Relaxed point defects in BP (P63mc)

Each is one defect in a periodic cell, named by the atoms that it adds and removes. Nearby atoms may have rearranged, and its site needn't be the most stable one. Unless it was free, the lattice is the bulk crystal's, which may come from another functional.

One interstitial P atom (B36P37, charge -3), loosely relaxed in r2SCAN:
73
Lattice="9.5741 0 0 4.787 8.2914 0 0 0 10.5898" pbc="T T T"
B 3.223 1.856 0.037
B 6.349 1.928 0.014
B 9.578 1.902 0.044
B 4.785 4.487 0.005
B 11.206 4.629 0.026
B 7.972 4.653 0.018
B 9.6 7.375 0.026
B 6.54 7.525 0.156
B 12.565 7.631 0.227
P 3.206 1.865 2.001
P 6.388 1.885 1.985
P 9.586 1.872 2.02
P 7.988 4.639 2.004
P 11.183 4.631 2.003
P 4.778 4.653 1.955
P 9.591 7.393 2.006
P 6.427 7.418 2.067
P 12.722 7.445 2.086
B 3.199 3.716 2.646
B 6.393 3.723 2.643
B 4.798 6.502 2.647
B 1.616 0.969 2.702
B 4.802 0.956 2.667
B 7.983 0.989 2.706
B 9.583 3.715 2.683
B 8.01 6.482 2.704
B 11.159 6.475 2.705
P 3.192 3.678 4.616
P 6.413 3.685 4.613
P 4.802 6.447 4.64
P 1.605 0.938 4.667
P 4.801 0.934 4.65
P 7.991 0.951 4.671
P 9.58 3.7 4.666
P 8.004 6.472 4.662
P 11.163 6.459 4.669
B 4.798 4.543 5.214
B 3.199 1.841 5.316
B 6.398 1.85 5.323
B 7.988 4.618 5.324
B 11.184 4.611 5.332
B 6.399 7.375 5.317
B 9.586 7.385 5.344
B 12.762 7.381 5.289
B 9.582 1.849 5.353
P 4.806 4.492 7.137
P 12.797 7.349 7.246
P 3.191 1.812 7.298
P 6.41 1.827 7.295
P 9.588 1.834 7.347
P 7.997 4.61 7.309
P 11.193 4.604 7.324
P 6.399 7.342 7.307
P 9.597 7.374 7.324
B 4.829 6.297 7.675
B 6.405 3.677 7.938
B 1.619 0.905 8.006
B 4.798 0.932 7.973
B 7.995 0.905 7.994
B 3.209 3.656 7.953
B 9.591 3.698 7.988
B 8.002 6.466 7.986
B 11.203 6.466 7.985
P 4.23 5.813 9.393
P 6.391 3.724 9.932
P 4.798 0.948 9.961
P 1.665 1.01 9.977
P 7.906 1.047 9.988
P 3.2 3.624 9.955
P 9.588 3.747 9.962
P 7.986 6.508 9.961
P 11.236 6.49 9.97
P 4.798 7.577 10.091

One interstitial P atom (B36P37, charge -2, atomic moments summing to 0.3 μB), loosely relaxed in r2SCAN:
73
Lattice="9.5741 0 0 4.787 8.2914 0 0 0 10.5898" pbc="T T T"
B 3.22 1.858 0.039
B 6.344 1.924 0.015
B 9.579 1.916 0.045
B 4.789 4.491 0.001
B 11.204 4.633 0.027
B 7.973 4.652 0.02
B 9.595 7.374 0.026
B 6.537 7.523 0.161
B 12.606 7.63 0.223
P 3.204 1.868 2.002
P 6.382 1.886 1.99
P 9.585 1.879 2.02
P 7.986 4.639 2.004
P 11.18 4.636 2.004
P 4.781 4.657 1.959
P 9.585 7.394 2.007
P 6.425 7.42 2.069
P 12.73 7.45 2.092
B 3.198 3.717 2.646
B 6.39 3.723 2.642
B 1.612 0.969 2.703
B 4.799 0.954 2.671
B 7.983 0.995 2.708
B 9.585 3.719 2.683
B 4.795 6.502 2.651
B 8.006 6.478 2.704
B 11.162 6.478 2.703
P 3.191 3.677 4.616
P 6.41 3.683 4.612
P 4.798 6.445 4.638
P 1.602 0.936 4.67
P 4.8 0.93 4.652
P 7.992 0.953 4.67
P 9.586 3.702 4.668
P 8.002 6.464 4.666
P 11.166 6.46 4.668
B 4.798 4.544 5.212
B 3.198 1.84 5.316
B 6.393 1.85 5.321
B 7.987 4.616 5.325
B 11.186 4.614 5.333
B 6.398 7.373 5.317
B 9.583 7.381 5.343
B 12.763 7.387 5.289
B 9.584 1.853 5.355
P 4.81 4.489 7.136
P 12.795 7.353 7.248
P 3.192 1.813 7.297
P 6.407 1.825 7.297
P 9.591 1.838 7.346
P 7.996 4.607 7.309
P 11.193 4.607 7.323
P 6.399 7.341 7.304
P 9.593 7.372 7.323
B 4.823 6.29 7.675
B 6.408 3.673 7.94
B 1.613 0.901 8.005
B 4.799 0.929 7.974
B 8 0.906 7.996
B 3.209 3.655 7.953
B 9.593 3.699 7.985
B 7.999 6.459 7.984
B 11.205 6.467 7.985
P 4.219 5.801 9.384
P 6.393 3.721 9.93
P 4.796 0.946 9.96
P 1.658 1.012 9.98
P 7.912 1.052 9.987
P 3.199 3.622 9.954
P 9.591 3.752 9.962
P 7.984 6.501 9.964
P 11.242 6.493 9.97
P 4.813 7.567 10.063
